Relaxed crystal structures

NbC (R-3m), relaxed in r2SCAN:
{"group": "R-3m", "cell": {"a": 3.141, "c": 24.499}, "sites": [["Nb", "3b", 0, 0, 0.5], ["Nb", "6c", 0, 0, 0.3844], ["C", "3a", 0, 0, 0], ["C", "6c", 0, 0, 0.2232]]}

NbC (R-3m), relaxed in r2SCAN:
{"group": "R-3m", "cell": {"a": 3.127, "c": 23.849}, "sites": [["C", "3b", 0, 0, 0.5], ["C", "6c", 0, 0, 0.3871], ["Nb", "3a", 0, 0, 0], ["Nb", "6c", 0, 0, 0.2222]]}

NbN (R-3m), relaxed in r2SCAN:
{"group": "R-3m", "cell": {"a": 2.982, "c": 25.006}, "sites": [["N", "3b", 0, 0, 0.5], ["N", "6c", 0, 0, 0.3905], ["Nb", "3a", 0, 0, 0], ["Nb", "6c", 0, 0, 0.2226]]}

NbN (I41md), relaxed in r2SCAN:
{"group": "I4_1md", "cell": {"a": 2.904, "c": 10.308}, "sites": [["Nb", "4a", 0, 0, 0], ["N", "4a", 0, 0, 0.4184]]}
